Relaxed structures: amorphous Si62N31B7 at 2.589 g/cm³

A learned potential made each cell by melting and quenching, and DFT then relaxed it at 0 K.

A cell of the glass, at a fixed density (7 B, 31 N and 62 Si atoms), relaxed in r2SCAN+rVV10:
100
Lattice="11.3025 0 0 0 11.3025 0 0 0 11.3025" pbc="T T T"
Si 8.01 1.341 0.035
B 0.284 3.751 0.189
Si 0.09 8.815 0.244
N 7.632 3.034 0.306
Si 6.05 3.876 0.25
Si 8.789 4.394 0.548
Si 2.186 8.409 1.047
B 9.639 10.769 1.112
Si 6.753 8.433 1.168
N 0.927 4.43 1.286
Si 0.331 0.025 1.371
N 8.421 0.276 1.384
Si 3.356 10.48 1.489
Si 2.423 3.428 1.622
Si 5.091 6.847 1.783
B 10.577 9.614 1.905
N 9.368 4.907 2.095
Si 5.98 4.814 2.377
Si 5.464 10.037 2.38
Si 1.009 1.867 2.649
Si 11.07 4.713 2.603
N 2.079 7.82 2.716
B 7.873 8.412 2.83
Si 7.468 11.109 2.753
Si 8.156 5.477 3.219
Si 3.999 3.904 3.277
N 10.736 8.982 3.266
Si 2.587 0.273 3.498
N 0.003 3.153 3.476
N 8.187 9.69 3.459
N 7.946 7.174 3.605
Si 3.582 7.438 3.568
Si 0.612 7.771 3.612
N 11.246 6.119 3.686
N 7.492 1.012 4.045
Si 4.326 1.784 4.261
Si 9.615 9.63 4.439
B 6.394 1.845 4.453
Si 5.164 9.034 4.492
N 8.858 4.91 4.721
Si 3.433 5.493 4.915
N 9.996 11.276 4.945
Si 10.357 5.726 5.15
Si 6.951 7.525 5.075
Si 11.147 2.98 5.168
N 1.17 8.356 5.186
Si 8.644 0.95 5.31
Si 1.73 10.061 5.254
N 6.688 2.916 5.405
N 0.939 1.811 5.781
N 9.508 2.46 5.801
Si 8.189 3.74 5.765
N 3.959 2.309 5.925
N 0.069 4.511 5.89
Si 0.1 0.23 6.033
Si 5.393 6.059 6.121
N 10.194 7.061 6.206
Si 8.869 8.259 6.329
Si 1.647 4.951 6.474
Si 0.426 7.825 6.649
Si 2.416 2.145 6.696
Si 5.078 10.003 6.685
Si 5.493 2.579 6.761
N 8.05 0.825 6.984
Si 2.861 10.47 7.224
N 8.002 4.463 7.296
N 1.225 6.393 7.382
Si 9.49 1.666 7.53
N 2.186 3.674 7.532
Si 4.62 7.812 7.474
Si 6.426 0.529 7.638
N 10.719 0.47 7.647
N 2.587 0.814 7.743
Si 6.272 4.617 7.722
Si 2.534 7.265 8.377
N 9.807 3.003 8.512
Si 9.294 4.673 8.463
Si 1.236 9.22 8.457
Si 8.906 8.981 8.666
B 2.755 3.84 8.866
Si 0.147 5.897 8.92
Si 10.676 10.564 8.983
Si 2.909 1.067 9.399
N 3.406 2.757 9.537
Si 5.24 7.701 9.696
Si 6.129 5.543 9.837
Si 2.38 5.558 9.904
Si 6.433 0.154 10.045
Si 10.156 7.515 10.026
Si 10.362 2.638 10.068
Si 6.999 9.19 10.201
Si 8.358 5.949 10.26
N 9.501 1.272 10.501
N 0.699 2.623 10.633
B 10.402 0.103 10.845
Si 1.106 0.922 10.78
Si 4.33 0.374 11.034
N 10.236 4.006 11.075
Si 3.994 2.725 11.217
Si 3.641 6.976 11.276

A cell of the glass, at a fixed density (7 B, 31 N and 62 Si atoms), relaxed in r2SCAN+rVV10:
100
Lattice="11.3025 0 0 0 11.3025 0 0 0 11.3025" pbc="T T T"
B 3.794 7.661 0.253
Si 9.578 0.519 0.455
Si 5.47 0.7 0.561
N 7.513 9.134 0.601
Si 6.996 5.801 0.736
N 5.508 4.844 0.786
Si 3.721 2.35 0.923
Si 10.73 8.574 0.913
Si 8.98 4.426 0.966
N 0.829 7.548 1.014
Si 1.808 0.819 1.095
Si 7.547 10.846 1.108
Si 0.051 4.762 1.186
B 8.025 8.089 1.514
N 3.337 8.265 1.488
Si 4.827 9.139 1.547
N 4.58 10.89 1.627
N 7.093 7.022 1.924
N 9.413 7.987 1.943
Si 0.784 2.691 2.046
Si 10.991 10.719 1.975
Si 5.303 3.889 2.278
Si 2.003 7.645 2.332
Si 2.827 3.419 3.103
Si 8.776 3.465 3.099
Si 3.949 11.225 3.244
Si 6.736 2.345 3.354
B 5.561 9.034 3.398
Si 7.447 0.057 3.476
Si 0.142 5.654 3.451
B 7.02 6.97 3.461
Si 1.566 11.231 3.542
Si 9.73 7.308 3.566
Si 10.502 2.056 3.708
Si 2.763 5.711 3.702
Si 9.748 11.099 3.913
Si 5.423 5.475 4.011
N 6.642 8.349 4.036
N 4.533 9.812 4.132
N 8.296 6.511 4.158
Si 1.371 8.917 4.155
Si 3.42 1.867 4.798
Si 8.45 4.962 4.892
Si 10.485 9.104 4.975
B 1.636 1.028 5.285
Si 6.498 3.563 5.393
N 2.462 8.22 5.392
Si 3.882 9.164 5.623
Si 0.299 2.48 5.667
Si 11.268 4.834 5.692
Si 6.812 8.775 5.75
Si 2.487 6.553 5.909
Si 6.799 11.139 6.08
N 9.567 5.011 6.234
N 5.202 8.303 6.298
Si 7.804 1.962 6.745
Si 4.605 2.975 6.657
N 1.023 5.915 6.662
N 3.387 10.404 6.702
Si 1.704 11.037 6.869
Si 4.693 0.159 7.005
N 3.831 6.355 7.055
B 5.113 7.093 7.059
Si 10.047 1.76 7.218
Si 11.177 9.367 7.229
N 6.351 6.677 7.752
Si 7.684 7.839 7.809
Si 3.881 4.86 7.933
Si 9.272 5.252 7.96
Si 9.733 10.956 8.146
B 4.502 1.607 8.238
N 9.183 6.989 8.33
Si 0.914 5.476 8.353
N 10.752 4.578 8.591
Si 7.4 10.69 8.554
N 7.812 4.506 8.683
N 2.342 4.596 8.706
N 3.206 1.828 8.871
Si 1.781 0.825 9.004
N 7.142 9.006 9.041
Si 7.635 2.737 9.051
Si 10.708 2.914 9.13
Si 6.531 5.631 9.095
Si 10.628 7.836 9.074
N 4.962 4.96 9.317
Si 5.982 1.129 9.525
N 0.937 2.32 9.548
N 0.672 6.766 9.502
Si 2.428 3.143 9.615
Si 10.728 10.505 10.218
N 6.946 6.61 10.491
N 10.303 8.771 10.515
Si 6.613 8.338 10.589
Si 1.778 10.51 10.651
Si 9.176 2.613 10.828
Si 4.216 5.007 10.897
N 3.256 3.573 11.072
Si 1.351 6.408 11.098
N 3.154 6.407 11.083
N 5.007 8.453 11.216

A cell of the glass, at a fixed density (7 B, 31 N and 62 Si atoms), relaxed in r2SCAN+rVV10:
100
Lattice="11.3025 0 0 0 11.3025 0 0 0 11.3025" pbc="T T T"
Si 9.52 8.897 0.201
Si 7.506 10.439 0.331
Si 10.65 1.112 0.464
N 3.78 9.257 0.546
Si 3.551 4.639 0.592
Si 7.513 3.039 0.655
Si 5.465 6.217 0.837
Si 10.343 5.253 0.982
Si 0.781 6.838 1.001
Si 0.181 3.154 1.108
Si 4.865 2.814 1.188
Si 8.521 0.915 1.306
Si 2.804 10.45 1.488
Si 4.587 8.2 1.735
Si 0.189 8.947 1.898
Si 7.263 5.019 1.996
Si 2.145 5.397 2.336
Si 6.282 9.693 2.344
Si 3.799 1.129 2.406
Si 8.845 8.141 2.475
Si 9.253 5.859 2.94
B 1.867 9.591 3.008
Si 5.801 3.784 3.12
N 10.23 8.969 3.088
Si 0.995 3.467 3.224
B 3.346 7.494 3.219
N 7.552 8.983 3.288
N 3.328 6.018 3.5
Si 8.666 1.076 3.55
Si 5.467 0.176 3.662
N 2.423 8.374 3.863
Si 10.803 1.802 3.971
Si 0.941 11.176 4.01
Si 6.735 2.063 4.222
Si 2.911 2.552 4.201
Si 4.186 4.741 4.362
Si 10.531 8.843 4.77
Si 7.879 9.585 4.894
N 8.592 11.172 4.875
Si 10.62 5.891 5.012
N 0.117 7.401 5.047
B 2.066 1.021 5.274
N 0.053 10.253 5.283
Si 1.751 7.73 5.372
N 0.414 4.63 5.529
N 9.046 8.531 5.553
N 10.52 1.816 5.723
N 4.906 5.301 5.854
Si 5.524 10.889 5.945
N 6.546 9.503 5.969
N 2.297 6.273 6.167
Si 9.189 0.798 6.277
N 9.504 5.884 6.339
Si 7.323 2.394 6.447
Si 10.672 3.407 6.398
B 9.014 4.527 6.422
N 7.649 4.132 6.452
B 1.396 5.177 6.487
N 2.029 0.49 6.6
N 1.898 8.888 6.645
N 7.063 6.884 6.699
Si 8.732 7.332 6.744
Si 0.99 10.345 6.695
Si 6.398 5.27 6.77
Si 3.858 6.252 6.849
N 4.105 10.535 6.812
N 4.419 7.864 6.869
Si 6.078 8.244 7.049
B 3.38 0.455 7.197
Si 3.395 9.119 7.395
Si 5.884 1.15 7.685
N 1.412 4.63 7.841
N 4.098 1.428 7.988
B 0.421 3.603 8.065
N 9.265 7.982 8.257
N 0.253 10.349 8.251
Si 9.983 11.168 8.353
N 3.895 5.665 8.465
Si 5.474 4.972 8.907
Si 2.34 5.407 9.12
N 3.037 9.48 9.056
Si 8.591 9.346 9.163
N 0.248 2.932 9.289
Si 6.335 8.665 9.343
Si 1.311 9.627 9.526
Si 10.149 1.891 9.632
Si 10.036 7.169 9.597
Si 8.242 3.329 9.671
Si 3.884 1.459 9.754
Si 6.383 0.49 9.973
Si 1.039 7.293 9.991
Si 5.825 2.897 10.098
Si 6.677 6.488 10.213
Si 4.314 9.692 10.25
N 4.713 0.059 10.335
N 2.287 1.448 10.41
N 2.595 4.296 10.411
Si 1.468 2.974 10.549
Si 8.821 5.447 10.463
Si 1.401 0.061 11.155

A cell of the glass, at a fixed density (7 B, 31 N and 62 Si atoms), relaxed in r2SCAN+rVV10:
100
Lattice="11.3025 0 0 0 11.3025 0 0 0 11.3025" pbc="T T T"
N 8.556 5.637 0.145
Si 3.214 8.245 0.217
B 10.01 5.602 0.312
N 1.886 7.115 0.281
Si 3.69 1.214 0.429
N 3.69 2.955 0.413
N 4.701 7.353 0.428
Si 6.408 0.815 0.729
N 5.782 4.883 0.915
Si 10.677 8.855 0.896
Si 0.005 2.864 0.967
Si 8.926 2.816 1.212
Si 7.401 5.315 1.46
B 1.783 6.336 1.453
N 2.909 9.348 1.538
Si 7.275 10.031 1.49
Si 9.222 0.464 1.606
Si 4.572 3.858 1.638
Si 0.185 5.086 1.705
Si 5.565 7.664 1.909
N 7.191 6.985 2.002
N 4.022 0.622 2.116
N 5.7 9.405 2.098
Si 8.614 8.12 2.206
Si 1.273 9.675 2.228
N 8.126 3.993 2.35
Si 4.182 10.121 2.413
B 5.491 1.369 2.54
Si 11.234 1.179 2.577
N 1.311 0.106 2.784
N 5.116 2.769 2.834
N 3.498 4.56 2.858
Si 3.045 6.22 3.068
N 4.543 7.16 3.199
Si 2.818 0.606 3.48
Si 10.106 7.086 3.688
Si 3.958 3.33 3.996
Si 7.806 3.444 4.045
Si 11.188 4.797 4.008
N 3.583 10.444 4.024
Si 0.637 8.545 4.186
Si 6.852 1.254 4.283
Si 10.36 2.583 4.293
N 2.885 2.026 4.454
Si 5.415 7.167 4.715
Si 8.303 10.713 4.976
Si 6.06 4.96 5.181
Si 2.124 6.978 5.207
Si 6.537 9.181 5.192
N 4.565 4.056 5.441
Si 10.667 10.205 5.373
Si 4.371 10.068 5.527
Si 9.465 6.462 5.746
Si 0.009 1.209 5.96
Si 2.349 1.981 6.174
Si 8.448 4.423 6.234
Si 0.344 5.807 6.219
Si 3.964 7.985 6.524
B 3.838 4.266 6.689
N 6.867 5.066 6.722
Si 6.274 1.447 6.766
N 2.531 3.589 6.88
Si 4.088 0.538 7.065
Si 8.064 11.211 7.304
Si 6.307 8.49 7.408
Si 10.022 9.259 7.425
Si 8.453 7.554 7.459
Si 9.89 1.296 7.789
N 0.319 5.077 7.819
N 4.352 5.14 7.753
Si 6.009 5.011 8.236
Si 9.098 3.392 8.253
Si 1.853 4.345 8.353
Si 0.684 8.683 8.626
N 3.896 0.068 8.735
Si 6.849 2.871 8.679
Si 2.891 7.733 8.651
N 8.946 6.494 8.764
Si 10.246 5.31 8.907
B 3.332 5.588 8.857
Si 6.665 10.211 8.937
N 1.083 10.398 8.964
Si 11.114 0.233 9.402
B 5.08 0.01 9.598
N 2.017 3.252 9.746
N 6.31 6.067 9.66
Si 2.614 10.669 9.676
N 3.161 9.011 9.982
Si 7.907 6.66 10.132
N 3.767 5.018 10.247
N 10.888 5.822 10.446
Si 1.135 1.88 10.455
B 3.16 3.743 10.57
Si 7.82 9.115 10.621
Si 7.71 2.069 10.711
Si 0.382 7.388 10.664
N 2.314 0.614 10.925
Si 5.098 5.85 10.918
N 5.028 0.436 10.962
Si 9.687 10.507 10.953

A cell of the glass, at a fixed density (7 B, 31 N and 62 Si atoms), relaxed in r2SCAN+rVV10:
100
Lattice="11.3025 0 0 0 11.3025 0 0 0 11.3025" pbc="T T T"
Si 10.106 0.147 0.12
Si 4.43 2.304 0.235
Si 9.888 2.494 0.195
N 1.573 8.617 0.412
N 4.383 0.526 0.622
Si 7.982 3.89 0.606
Si 0.849 3.163 0.694
B 2.791 9.242 0.779
Si 0.098 5.391 0.858
B 0.219 8.461 0.923
Si 7.941 9.702 0.977
Si 9.114 5.904 1.172
N 6.229 9.647 1.239
Si 5.226 8.21 1.495
Si 6.258 2.769 1.759
Si 5.428 11.134 1.77
N 3.638 8.94 1.956
Si 2.823 2.942 2.06
N 6.594 1.065 2.161
Si 2.953 5.223 2.211
N 11.064 8.731 2.26
N 8.649 10.362 2.446
Si 10.392 10.364 2.355
Si 9.534 2.953 2.586
Si 0.446 2.878 3.148
Si 0.694 5.927 3.084
Si 7.834 0.418 3.164
B 0.336 7.909 3.309
B 3.748 9.641 3.289
N 4.779 10.68 3.336
Si 5.46 6.803 3.445
Si 6.002 4.434 3.524
Si 9.58 6.158 3.521
N 8.877 1.671 3.597
N 11.077 10.857 3.854
Si 3.003 2.381 4.245
Si 3.372 6.207 4.341
Si 0.554 0.97 4.398
Si 8.084 4.747 4.534
N 2.998 9.419 4.529
B 5.512 11.049 4.571
N 7.006 11.06 4.556
N 2.276 0.855 4.66
N 0.497 8.304 4.683
Si 1.4 4.196 4.814
Si 8.762 2.661 5.047
Si 10.911 9.7 5.142
Si 5.033 3.048 5.207
Si 2.141 8.03 5.2
Si 7.632 9.633 5.196
Si 6.692 7.565 5.294
N 9.257 9.242 5.276
Si 9.034 7.419 5.445
Si 3.096 10.884 5.436
N 4.765 11.248 5.74
N 11.172 1.272 5.963
Si 10.609 2.847 6.385
N 0.669 3.939 6.42
Si 6.964 2.415 6.457
Si 3.836 5.392 6.51
N 4.155 3.698 6.587
N 0.268 10.267 6.597
Si 7.399 4.74 6.847
B 11.257 0.33 7.017
N 2.058 8.093 6.987
Si 5.765 6.512 7.132
N 2.801 10.789 7.141
Si 4.387 0.201 7.458
Si 1.584 9.67 7.536
N 2.487 5.637 7.565
Si 9.709 7.227 7.75
Si 4.122 2.592 7.939
Si 1.57 4.189 7.899
B 2.002 6.972 7.927
N 11.03 0.763 8.409
Si 9.881 2.135 8.463
Si 7.567 1.602 8.588
N 2.534 2.901 8.604
Si 8.614 5.378 8.738
Si 5.748 7.99 8.949
Si 8.086 8.417 8.967
N 1.023 9.762 9.14
N 0.596 4.577 9.248
N 1.521 7.118 9.299
Si 5.223 10.284 9.271
Si 7.599 10.723 9.51
Si 5.785 2.929 9.582
Si 10.316 4.047 9.683
Si 0.525 0.001 9.754
Si 0.835 8.426 10.119
Si 6.766 5.007 10.2
N 2.086 0.603 10.292
Si 2.386 2.339 10.275
Si 1.457 5.689 10.304
Si 5.237 6.762 10.85
Si 3.417 10.83 10.864
Si 8.957 7.885 11.15
N 10.67 8.305 11.054
N 8.454 10.872 11.065
Si 3.573 5.173 11.255

A cell of the glass, at a fixed density (7 B, 31 N and 62 Si atoms), relaxed in r2SCAN+rVV10:
100
Lattice="11.3025 0 0 0 11.3025 0 0 0 11.3025" pbc="T T T"
Si 3.908 3.598 0.112
N 8.675 9.445 0.45
Si 3.354 8.218 0.534
N 11.124 8.975 0.466
N 9.211 6.574 0.616
Si 10.014 1.131 0.946
N 7.56 4.293 1.046
Si 9.679 8.19 1.058
Si 1.063 1.557 1.185
N 6.54 7.089 1.364
N 6.757 1.563 1.51
Si 7.853 5.962 1.535
Si 1.255 9.02 1.451
N 6.199 9.947 1.533
N 3.92 4.267 1.748
Si 0.356 5.378 1.969
Si 7.066 3.132 2.263
Si 6.175 0.163 2.428
Si 2.784 5.464 2.378
Si 6.12 8.41 2.461
Si 1.328 11.013 2.737
N 9.898 8.164 2.784
Si 0.252 7.496 2.863
Si 3.944 7.672 2.852
Si 5.039 3.935 3.056
N 10.644 4.292 3.075
Si 10.45 0.557 3.236
N 8.309 5.961 3.207
Si 0.195 2.738 3.276
N 8.158 3.193 3.632
Si 8.689 7.538 3.818
N 7.247 8.476 3.772
Si 9.121 4.641 3.926
Si 4.514 0.467 4.196
Si 4.589 5.863 4.245
Si 7.257 0.425 4.417
B 8.247 2.173 4.62
Si 3.912 2.656 4.595
Si 2.625 10.561 4.712
Si 1.066 7.348 4.948
Si 3.136 8.313 4.92
Si 1.675 3.031 5.012
Si 2.186 5.28 5.063
Si 7.337 9.54 5.166
Si 9.487 10.642 5.242
N 9.245 7.622 5.454
N 8.978 4.995 5.672
Si 10.657 8.671 5.848
N 8.919 2.327 5.874
Si 4.92 7.121 6.163
Si 5.765 0.835 6.295
Si 9.069 6.434 6.649
Si 4.921 3.016 6.692
Si 8.969 3.733 6.792
Si 9.22 0.998 6.932
Si 2.386 11.074 7.003
Si 5.81 9.173 7.083
Si 2.481 5.621 7.394
N 6.082 10.942 7.525
N 10.5 6.383 7.634
N 10.766 1.198 7.653
Si 4.715 5.236 7.729
N 10.362 3.662 7.795
Si 3.331 1.756 7.861
B 11.159 2.504 8.014
N 7.765 3.932 8.032
N 7.869 6.599 7.997
Si 11.12 7.981 8.03
Si 3.57 9.375 8.105
N 8.072 1.342 8.271
Si 0.41 11.194 8.294
N 1.423 4.696 8.372
Si 2.074 7.641 8.499
Si 11.054 5.056 8.557
Si 7.269 8.228 8.617
N 8.307 9.709 8.607
B 7.867 5.263 8.72
Si 7.307 11.167 8.74
B 7.719 2.682 8.839
Si 1.608 2.992 8.811
Si 10.02 9.709 9.036
Si 3.778 1.002 10.005
N 8.187 5.184 10.12
Si 4.486 5.481 10.087
N 7.301 2.811 10.244
N 10.734 5.378 10.251
N 6.564 8.395 10.253
Si 3.446 10.082 10.345
N 6.83 0.004 10.424
Si 1.536 0.24 10.398
Si 2.295 6.462 10.607
B 9.435 5.783 10.723
B 7.663 4.062 10.901
Si 6.418 1.576 11.104
N 4.711 2.046 11.056
Si 1.623 3.409 11.085
B 0.621 5.225 11.232
Si 5.594 7.269 11.176
Si 10.121 10.346 11.232
Si 7.072 9.782 11.297
